Relaxed structures from a DFT study of the aqueous equilibrium [Al(H2O)6]³⁺ + CO3²⁻ ⇌ [Al(HCO3)(OH)(H2O)4]⁺ + H2O; ligand, in any protonation state: carbonate

They can include metastable forms and fragments. Learned potentials proposed many of the starting structures.

A dissolved species (1 Al, 1 C, 10 H and 8 O atoms, charge +1, singlet), relaxed in B3LYP-D4 in a continuum of water:
20
pbc="F F F"
Al -0.564 -0.037 0.424
O 1.739 1.5 -1.424
C 1.722 0.258 -1.354
O 0.895 -0.45 -0.682
O 2.627 -0.475 -2.018
O -1.681 -0.177 -1.199
O -0.692 -1.978 0.675
O 0.747 0.125 1.889
O -1.973 0.157 1.482
O -0.319 1.867 0.094
H 3.226 0.117 -2.507
H -1.361 -0.702 -1.951
H -2.617 -0.404 -1.07
H 0.085 -2.536 0.504
H -1.092 -2.291 1.504
H 1.592 -0.351 1.83
H 0.417 0.01 2.795
H -2.141 1.042 1.829
H -1.075 2.337 -0.294
H 0.464 1.988 -0.526

A dissolved species (1 Al, 1 C, 8 H and 7 O atoms, charge +1, singlet), relaxed in B3LYP-D4 in a continuum of water:
17
pbc="F F F"
Al 0.028 -0.018 0.048
O -1.183 -0.059 1.474
C -0.675 -1.218 1.881
O 0.303 -1.579 1.064
O -1.057 -1.854 2.865
O 1.428 -0.365 -1.194
O -1.234 -0.844 -1.192
O -0.464 1.614 -0.81
O 1.311 1.02 1.075
H 1.803 -1.262 -1.25
H -0.333 2.476 -0.38
H 0.991 1.529 1.839
H -0.936 -1.585 -1.747
H 1.988 1.559 0.631
H -1.262 1.67 -1.363
H -2.112 -1.085 -0.847
H 1.404 0.002 -2.094

A dissolved species (1 Al, 1 C, 8 H and 7 O atoms, charge +1, singlet), relaxed in B3LYP-D4 in a continuum of water:
17
pbc="F F F"
Al -0.246 -0.165 -0.589
O 0.265 1.819 2.856
C -0.141 0.79 2.113
O 0.101 0.887 0.845
O -0.703 -0.158 2.673
O 0.84 1.087 -1.603
O -1.101 -1.493 0.505
O -1.611 -0.049 -1.653
O 1.093 -1.445 -0.867
H 0.688 2.496 2.297
H 0.957 0.956 -2.56
H 1.688 1.408 -1.252
H -2.002 -1.767 0.264
H -1.103 -1.193 1.465
H -1.571 0.558 -2.404
H 1.845 -1.348 -1.476
H 1 -2.38 -0.616

A dissolved species (1 Al, 1 C, 10 H and 8 O atoms, charge +1, singlet), relaxed in B3LYP-D4 in a continuum of water:
20
pbc="F F F"
Al 0.587 -0.301 0.088
O -3.029 1.405 -0.705
C -2.037 0.523 -0.885
O -1.025 0.648 -0.107
O -2.176 -0.329 -1.777
O 0.917 0.956 1.572
O 1.346 0.978 -1.207
O 0.126 -1.444 -1.408
O 2.117 -1.164 0.317
O -0.41 -1.478 1.323
H -2.802 2.018 0.016
H 0.354 1.745 1.637
H 1.83 1.248 1.731
H 2.315 1.043 -1.248
H 0.997 1.884 -1.245
H -0.798 -1.214 -1.728
H 0.162 -2.401 -1.255
H 2.617 -0.998 1.126
H 0.104 -1.985 1.973
H -1.194 -1.134 1.784

A dissolved species with 12 outer waters (1 Al, 1 C, 34 H and 20 O atoms, charge +1, singlet), relaxed in B3LYP-D4 in a continuum of water:
56
pbc="F F F"
Al -0.451 0.122 0.289
O 1.142 1.811 -2.117
C 1.503 0.646 -1.831
O 0.993 -0.07 -0.908
O 2.489 0.044 -2.493
O -1.572 -0.418 -1.219
O -0.117 -1.732 0.761
O 0.851 0.676 1.603
O -1.894 0.188 1.399
O -0.679 1.988 -0.221
H 2.899 0.611 -3.227
H -1.253 -1.044 -1.916
H -2.543 -0.487 -1.104
H 0.208 -2.406 0.104
H -0.748 -2.151 1.389
H 1.716 0.174 1.581
H 0.587 0.761 2.559
H -1.96 0.981 1.97
H -1.605 2.269 -0.468
H -0.084 2.176 -0.995
O -1.995 -2.066 2.702
H -2.849 -2.517 2.621
H -2.103 -1.16 2.271
O 3.38 -2.126 -0.808
H 3.244 -1.404 -1.452
H 2.555 -2.653 -0.886
O -1.995 2.388 3.177
H -1.21 1.999 3.628
H -1.661 3.186 2.74
O -3.206 2.683 -0.777
H -3.672 1.826 -0.63
H -3.347 2.893 -1.713
O -4.014 0.131 -0.151
H -3.327 0.125 0.582
H -4.812 -0.291 0.198
O 0.138 0.952 4.174
H 0.814 1.299 4.776
H -0.175 0.092 4.567
O -0.846 -1.395 5.077
H -1.29 -1.728 4.256
H -0.158 -2.049 5.276
O 3.669 1.394 -4.397
H 3.206 2.269 -4.39
H 3.485 1.011 -5.269
O -0.466 -2.039 -3.084
H 0.136 -1.515 -3.639
H -1.039 -2.514 -3.707
O 3.168 -0.644 1.503
H 3.268 -1.254 2.25
H 3.238 -1.212 0.693
O 0.871 -3.365 -1.085
H 0.417 -3.02 -1.89
H 0.697 -4.318 -1.06
O 2.113 3.577 -3.961
H 2.544 4.31 -3.497
H 1.743 2.999 -3.251
